Relaxed point defects in ScVC (C2/m)

Each is one defect in a periodic cell, named by the atoms that it adds and removes. Nearby atoms may have rearranged, and its site needn't be the most stable one. Unless it was free, the lattice is the bulk crystal's, which may come from another functional.

One interstitial H atom (C12HSc12V12), relaxed in r2SCAN with the lattice free:
37
Lattice="-6.293 4.7101 5.1641 9.9542 0 0.2191 6.293 4.7101 -5.1641" pbc="T T T"
Sc 9.878 4.706 -4.312
C 13.264 4.706 -3.633
V 7.231 4.706 -3.103
V 12.186 3.132 -2.992
V 12.186 6.28 -2.992
V 4.057 4.706 -1.987
V 9.038 3.133 -1.873
V 9.038 6.279 -1.873
C 3.001 3.152 -1.333
C 3.001 6.26 -1.333
C 7.963 1.563 -1.223
C 7.963 4.706 -1.234
C 7.963 7.849 -1.223
Sc 1.422 1.581 -0.784
Sc 1.406 4.706 -0.768
Sc 1.422 7.831 -0.784
Sc 6.377 3.137 -0.676
Sc 6.377 6.275 -0.676
Sc 3.583 3.137 0.864
Sc 3.583 6.275 0.864
Sc 8.538 1.581 0.972
Sc 8.554 4.706 0.956
Sc 8.538 7.831 0.972
C 1.997 1.563 1.411
C 1.997 4.706 1.422
C 1.997 7.849 1.411
C 6.959 3.152 1.521
C 6.959 6.26 1.521
V 0.922 3.133 2.062
V 0.922 6.279 2.062
V 5.902 4.706 2.175
V -2.226 3.132 3.18
V -2.226 6.28 3.18
V 2.729 4.706 3.291
C -3.304 4.706 3.822
Sc 0.082 4.706 4.5
H 3.664 4.706 5.368
